Relaxed structures from a DFT study of a Si dangling bond (backed by three Si, a model of the Pb1 centre) near the interface of nitrided SiO2 on Si(001)

They can include metastable forms and reference structures, such as a clean host or a free molecule. Learned potentials proposed many of the starting structures, and made any amorphous part.

A periodic cell (H9N18O158Si338, charge -1), relaxed in HSE06:
523
Lattice="12.1738 12.1738 0 -12.1738 12.1738 0 0.1774 0.0424 29.7856" pbc="T T T"
O 0.823 5.765 0.178
O -7.298 9.833 0.194
O 4.873 9.822 0.2
O 0.732 17.907 0.172
Si 4.257 5.444 0.295
Si 10.704 11.731 0.346
O -4.955 14.742 0.348
O 7.215 14.763 0.343
Si -1.472 11.724 0.351
Si 1.617 12.448 0.386
Si -10.558 12.486 0.383
Si -1.385 7.861 0.623
Si 6.364 10.348 0.63
Si -5.811 10.376 0.635
Si -3.419 15.221 0.583
Si 8.764 15.22 0.581
Si 4.019 17.546 0.586
Si -1.411 20.049 0.622
O 1.366 3.417 0.655
Si -8.75 9.278 0.738
Si -6.422 14.132 0.7
Si 5.782 14.083 0.688
O 1.297 15.55 0.661
Si -3.666 6.99 0.759
Si 3.438 9.21 0.752
Si -3.681 19.162 0.756
Si 0.124 6.332 1.571
Si 0.065 18.504 1.585
Si 1.44 2.231 1.763
Si 3.772 7.169 1.822
Si -1.224 9.87 1.823
Si -2.383 13.431 1.754
Si 9.799 13.435 1.755
Si 1.411 14.36 1.778
Si -7.374 15.938 1.837
Si -1.231 22.052 1.821
Si -3.552 4.959 1.915
Si -4.82 8.645 1.917
Si 7.34 8.628 1.926
Si 4.856 15.832 1.928
Si -3.581 17.132 1.913
Si 3.752 19.463 1.897
Si -9.753 10.941 1.972
Si 2.428 10.9 1.964
Si -6.087 12.228 2.015
Si 6.101 12.199 2.017
Si -0.516 1.853 3.106
Si -1.592 5.444 3.098
Si 1.874 6.766 3.135
Si -0.535 14.01 3.123
Si -1.627 17.61 3.105
Si 1.834 18.928 3.142
Si 5.519 7.894 3.224
Si -4.156 12.788 3.228
Si 8.027 12.786 3.227
Si -5.482 16.488 3.182
Si 6.742 16.494 3.216
Si -6.613 7.914 3.255
Si -3.003 9.283 3.257
Si 9.162 9.282 3.252
Si 0.602 10.297 3.259
Si -7.937 11.64 3.316
Si 4.233 11.63 3.306
Si 3.079 15.136 3.271
Si -9.056 15.151 3.255
Si 0.598 22.478 3.253
Si 0.039 0.031 4.533
Si -1.112 3.651 4.532
Si 2.438 4.882 4.485
Si -2.311 7.324 4.451
Si 0.036 12.192 4.541
Si 7.381 14.643 4.545
Si -4.809 14.656 4.528
Si -1.122 15.821 4.535
Si 2.429 17.055 4.498
Si -2.321 19.501 4.454
Si -6.024 6.103 4.613
Si 1.251 8.497 4.597
Si 4.893 9.74 4.561
Si -7.277 9.756 4.577
Si -6.031 18.276 4.595
Si 1.249 20.682 4.597
Si -3.597 11.027 4.667
Si 8.577 11.023 4.669
Si -8.476 13.422 4.698
Si 3.701 13.408 4.699
Si -2.961 3.079 5.895
Si 0.673 4.279 5.915
Si 4.271 5.486 5.883
Si -4.142 6.722 5.874
Si -0.573 7.92 5.929
Si -9.087 9.131 5.935
Si 3.085 9.131 5.931
Si -5.451 10.377 5.946
Si 6.715 10.37 5.936
Si -2.979 15.252 5.89
Si 0.66 16.449 5.922
Si 4.27 17.66 5.89
Si -4.156 18.892 5.867
Si -0.576 20.091 5.925
Si -1.746 11.61 5.968
Si 10.432 11.613 5.961
Si -10.335 12.792 5.962
Si 1.836 12.789 5.964
Si -6.601 14.029 5.954
Si 5.574 14.028 5.956
Si 1.262 2.469 7.295
Si -3.571 4.906 7.265
Si 0.048 6.099 7.279
Si 3.693 7.299 7.277
Si -4.799 8.532 7.258
Si 7.372 8.53 7.253
Si -1.158 9.751 7.294
Si -9.703 10.954 7.291
Si 2.474 10.951 7.291
Si -6.033 12.196 7.31
Si 6.141 12.188 7.307
Si -2.373 13.443 7.285
Si 9.807 13.44 7.288
Si 1.261 14.64 7.298
Si -7.257 15.863 7.276
Si 4.916 15.86 7.279
Si -3.576 17.081 7.262
Si 0.045 18.274 7.282
Si 3.691 19.473 7.282
Si -1.155 21.927 7.288
Si 3.096 3.069 8.646
Si -1.763 5.513 8.648
Si 1.872 6.706 8.648
Si -6.636 7.913 8.619
Si 5.537 7.913 8.617
Si -2.994 9.149 8.641
Si 9.18 9.148 8.633
Si -7.874 11.578 8.641
Si 4.3 11.577 8.643
Si -4.19 12.8 8.639
Si 7.985 12.799 8.634
Si 3.094 15.242 8.648
Si -5.423 16.485 8.621
Si 6.753 16.485 8.621
Si -1.769 17.686 8.647
Si -0.553 1.868 8.657
Si 0.669 10.335 8.659
Si -0.559 14.042 8.656
Si 1.869 18.878 8.651
Si 0.669 22.507 8.66
Si -1.143 3.703 10.004
Si 2.507 4.9 10.022
Si -6.024 6.12 10.019
Si 6.15 6.121 10.018
Si -2.386 7.332 10.017
Si 1.261 8.511 10.033
Si -7.272 9.734 9.984
Si 4.903 9.733 9.984
Si -3.597 10.969 9.998
Si 8.578 10.967 9.993
Si -12.111 12.185 9.976
Si 0.062 12.186 9.975
Si -8.489 13.405 9.986
Si 3.686 13.404 9.988
Si -4.806 14.642 9.959
Si 7.368 14.64 9.957
Si -1.144 15.878 10.003
Si 2.506 17.073 10.025
Si -2.388 19.507 10.015
Si 1.26 20.685 10.035
Si -2.982 3.094 11.316
Si -5.444 10.345 11.327
Si 6.732 10.345 11.325
Si -1.749 11.567 11.329
Si 10.425 11.567 11.327
Si -6.644 14.027 11.293
Si 5.531 14.027 11.293
Si -2.982 15.268 11.317
Si 0.683 4.286 11.377
Si 4.326 5.541 11.4
Si -4.201 6.719 11.394
Si -0.573 7.93 11.4
Si 3.087 9.125 11.386
Si -10.301 12.777 11.358
Si 1.871 12.777 11.358
Si 0.681 16.459 11.378
Si 4.327 17.715 11.401
Si -4.202 18.894 11.392
Si -0.575 20.103 11.4
Si 3.086 21.299 11.387
Si -6.091 12.183 12.627
Si 6.084 12.182 12.626
Si -2.333 13.433 12.609
Si 9.84 13.432 12.608
Si 1.313 2.443 12.706
Si -3.586 4.872 12.739
Si 0.043 6.093 12.749
Si -4.833 8.553 12.737
Si 7.341 8.554 12.736
Si -9.749 10.939 12.739
Si 2.425 10.939 12.739
Si 1.312 14.616 12.706
Si -7.187 15.849 12.672
Si 4.988 15.849 12.673
Si -3.586 17.047 12.739
Si 0.042 18.267 12.75
Si 3.711 7.358 12.82
Si -1.173 9.776 12.752
Si 3.711 19.531 12.821
Si -1.174 21.95 12.751
Si -4.21 12.834 13.84
Si 7.964 12.834 13.841
Si -0.526 1.814 14.027
Si -7.902 11.555 14.028
Si 4.272 11.555 14.027
Si -0.526 13.988 14.027
Si -8.983 15.228 14.008
Si 3.191 15.227 14.008
Si -1.758 5.419 14.12
Si 1.827 6.736 14.137
Si -3.012 9.182 14.086
Si 9.162 9.182 14.086
Si -5.401 16.424 14.104
Si 6.773 16.424 14.105
Si -1.759 17.593 14.121
Si 1.826 18.909 14.137
Si -6.605 7.979 14.187
Si 5.569 7.979 14.186
Si 0.614 10.353 14.183
Si 0.614 22.527 14.183
Si -3.639 11.132 15.29
Si 8.535 11.132 15.29
Si -4.76 14.53 15.346
Si 7.414 14.529 15.347
Si 2.523 4.842 15.353
Si -2.387 7.294 15.37
Si -8.415 13.398 15.369
Si 3.759 13.397 15.368
Si 2.523 17.016 15.354
Si -2.387 19.469 15.37
Si -1.131 3.563 15.475
Si -7.211 9.881 15.54
Si 4.963 9.881 15.54
Si 0.015 12.226 15.513
Si 12.189 12.226 15.513
Si -1.131 15.737 15.476
Si -6.008 18.224 15.484
Si 6.166 18.224 15.486
Si 1.182 8.525 15.59
Si 1.181 20.7 15.59
Si -6.412 13.446 16.602
Si 5.762 13.445 16.602
Si 0.88 3.863 16.692
Si 4.17 5.826 16.708
Si -4.245 6.978 16.719
Si -5.545 11.217 16.674
Si 6.629 11.217 16.674
Si -2.055 12.178 16.677
Si 10.119 12.178 16.677
Si -10.308 13.089 16.725
Si 1.866 13.089 16.725
Si -2.806 14.579 16.659
Si 9.368 14.579 16.66
Si 0.881 16.036 16.692
Si 4.17 18 16.709
Si -4.246 19.153 16.718
Si 3.189 8.896 16.798
Si 3.189 21.069 16.798
Si -0.799 8.084 16.875
H -1.38 9.456 16.928
Si -0.799 20.259 16.875
H -1.379 21.631 16.928
O 3.711 7.363 17.008
O -4.935 8.486 17.011
O 7.237 8.486 17.011
O 3.71 19.537 17.009
O 1.391 2.401 17.26
O 1.392 14.575 17.26
O 0.721 4.879 17.953
O -9.847 12.15 17.991
O 2.327 12.149 17.991
H -6.586 14.004 17.969
H 5.587 14.002 17.969
O 0.723 17.053 17.953
O -3.145 15.381 18.094
O 9.03 15.379 18.095
O 4.229 5.173 18.204
N -2.202 11.35 18.228
N 9.971 11.349 18.229
O 4.229 17.347 18.205
N -4.977 10.805 18.336
N 7.197 10.805 18.337
N -9.16 9.492 18.441
N 3.014 9.492 18.441
O 0.423 10.469 18.383
O 0.423 22.644 18.383
Si -5.132 9.104 18.512
Si 7.042 9.104 18.512
Si -10.213 10.8 18.815
Si 1.96 10.8 18.814
Si -3.761 6.686 19.014
O -6.603 8.751 19.037
O 5.571 8.752 19.039
Si -3.761 18.86 19.012
Si -3.691 11.67 19.078
Si 8.483 11.67 19.079
Si -0.986 7.469 19.23
Si -0.974 10.576 19.197
Si -0.985 19.643 19.23
Si -0.973 22.751 19.197
O -3.972 13.27 19.273
O 8.202 13.269 19.275
O -4.042 8.277 19.402
O 8.132 8.277 19.401
Si 0.839 5.224 19.524
O -5.016 5.834 19.546
Si -3.787 14.871 19.495
Si 8.387 14.871 19.496
Si 0.84 17.399 19.524
O -5.016 18.008 19.544
Si -8.101 8.744 19.609
Si 4.072 8.744 19.61
Si 3.812 5.594 19.719
N -2.221 6.207 19.667
O 0.426 6.791 19.702
Si 3.812 17.768 19.72
N -2.221 18.382 19.665
O 0.426 18.965 19.702
O 3.72 7.196 19.933
O -5.262 15.46 19.872
O 6.913 15.46 19.873
O 3.721 19.37 19.934
N -1.211 9.019 20.042
N -1.209 21.193 20.042
O 2.342 4.989 20.061
O 2.342 17.163 20.063
O -0.29 4.346 20.279
O -0.29 16.521 20.28
O -10.192 11.049 20.408
O 1.981 11.05 20.408
O -0.828 11.7 20.377
O 11.345 11.702 20.376
Si -5.625 16.9 20.538
Si 6.549 16.9 20.539
O -3.406 11.156 20.592
O 8.769 11.154 20.592
Si -1.804 4.799 20.697
O 4.95 4.921 20.656
Si -1.805 16.973 20.695
O 4.951 17.095 20.658
N -2.782 3.304 20.788
N -2.782 15.479 20.786
O -8.138 9.615 20.978
O 4.034 9.615 20.979
Si -2.082 11.679 21.404
Si 10.092 11.679 21.404
Si -9.261 10.58 21.644
Si 2.914 10.582 21.643
Si -1.443 9.024 21.781
Si -1.444 21.198 21.781
O -4.851 17.155 21.938
O 7.325 17.155 21.94
O -2.338 13.081 22.059
O 9.831 13.079 22.061
O -1.672 5.329 22.241
O -2.748 8.201 22.249
O -1.676 17.506 22.239
O -2.752 20.379 22.245
O -8.699 11.934 22.313
O 3.48 11.939 22.307
Si -2.865 14.574 22.299
Si 9.309 14.574 22.301
O -1.696 10.505 22.413
O 10.481 10.506 22.413
O -0.139 8.49 22.577
O -0.144 20.659 22.582
O 2.148 9.725 22.762
O 2.146 21.889 22.757
O -4.322 14.394 23.024
O 7.851 14.396 23.027
O -6.337 12.685 23.076
O 5.84 12.681 23.086
O -1.791 3.002 23.328
O -1.79 15.178 23.326
Si -5.131 5.641 23.388
Si -5.133 17.814 23.387
Si -1.182 4.478 23.537
O 5.445 5.543 23.468
O -4.729 7.202 23.536
Si -1.187 16.656 23.535
O 5.446 17.715 23.47
O -4.728 19.375 23.534
O 0.422 4.431 23.634
Si 0.931 9.123 23.617
Si -7.866 12.482 23.571
Si 4.306 12.488 23.569
O 0.42 16.612 23.628
Si 0.93 21.294 23.617
Si -3.431 8.166 23.728
Si -3.435 20.342 23.725
O 2.895 5.254 24.016
Si -5.193 13.397 23.982
Si 6.984 13.398 23.986
O 2.897 17.425 24.012
O -8.33 13.925 24.172
O 3.848 13.939 24.162
O -3.794 9.64 24.321
O 8.373 9.643 24.315
O -4.392 4.771 24.537
O -4.39 16.941 24.531
Si 4.374 5.434 24.643
O 1.396 7.928 24.592
O 0.353 10.291 24.558
O -4.268 12.235 24.565
O 7.912 12.241 24.574
Si 4.374 17.609 24.642
O 1.399 20.099 24.595
O 0.358 22.463 24.559
Si 1.578 4.649 24.735
H -2.505 7.532 24.658
O -7.995 11.377 24.747
Si 1.576 16.824 24.726
H -2.504 19.713 24.654
O 4.157 11.398 24.754
O -1.82 5.025 24.911
O -1.82 17.2 24.91
O -1.902 11.439 25.089
O 10.273 11.426 25.094
Si -3.455 10.991 25.168
Si 8.717 10.987 25.169
O -5.995 14.128 25.221
O 6.179 14.132 25.225
Si -7.551 14.628 25.443
Si 4.624 14.632 25.438
O 4.534 6.785 25.511
O -7.506 16.248 25.466
O 4.664 16.253 25.477
O 4.531 18.961 25.511
O 1.896 3.313 25.57
Si -3.213 4.632 25.647
O 1.891 15.485 25.561
Si -3.216 16.809 25.646
Si -0.529 10.914 25.746
Si -0.524 23.084 25.749
O 1.102 5.673 25.864
O -6.814 9.387 25.926
O 5.343 9.393 25.902
O 1.109 17.842 25.865
Si 0.883 7.241 25.966
Si 0.885 19.41 25.965
O -0.689 7.427 26.243
Si -7.812 10.656 26.165
Si 4.351 10.658 26.162
O -0.685 19.594 26.245
O -3.125 15.321 26.274
O 9.045 15.316 26.271
Si -6.917 7.859 26.488
Si 5.253 7.866 26.481
O -11.849 12.048 26.503
O 0.324 12.048 26.505
O -9.192 10.007 26.728
O 2.97 10.026 26.738
O -3.817 10.78 26.725
O 8.352 10.775 26.726
O -3.483 5.648 26.848
O -5.449 7.353 26.849
O 6.732 7.384 26.831
O -3.487 17.832 26.839
O -0.928 9.864 26.897
N -8.392 14.232 26.912
N 3.777 14.23 26.907
O -0.909 22.031 26.903
Si 2.297 2.953 27.105
Si 2.288 15.109 27.087
O 1.671 7.823 27.23
O 1.678 19.979 27.235
O -2.966 20.367 27.239
O -2.97 8.185 27.254
Si -1.374 8.393 27.334
O -7.334 11.759 27.262
O 4.843 11.761 27.26
Si -1.372 20.563 27.333
Si -4.031 7 27.509
O -1.381 13.68 27.497
O 10.8 13.684 27.494
Si -4.035 19.185 27.499
Si -2.787 14.449 27.609
Si 9.393 14.446 27.605
O 1.165 2.005 27.719
O 1.15 14.186 27.717
Si 2.858 20.919 27.745
Si 0.067 0.852 27.772
O 4.271 7.967 27.758
Si 2.854 8.755 27.751
Si 0.058 13.02 27.776
H 7.27 13.524 27.819
O 4.272 20.115 27.77
N -3.943 13.23 27.877
N 8.234 13.226 27.873
H -4.907 13.536 27.885
O 2.332 4.24 28.082
Si -3.731 11.558 28.145
Si 8.443 11.553 28.145
Si -7.961 13.039 28.068
Si 4.207 13.032 28.063
O 2.328 16.406 28.079
O -0.855 8.094 28.817
O -0.858 20.257 28.818
O -2.651 3.315 28.855
O -2.307 11.336 28.911
O 9.868 11.339 28.909
O -2.65 15.49 28.858
O -9.222 12.607 28.991
O 2.946 12.616 28.99
O -6.821 13.653 29.032
O 5.343 13.666 29.025
O -4.205 6.776 29.083
O -4.867 10.859 29.057
O 7.306 10.857 29.058
O -4.191 18.968 29.071
H 5.098 17.791 29.208
O 2.57 9.187 29.263
O 2.568 21.36 29.255
N 0.213 0.121 29.357
N 0.212 12.29 29.359
Si 2.081 16.851 29.637
Si 2.228 4.729 29.665
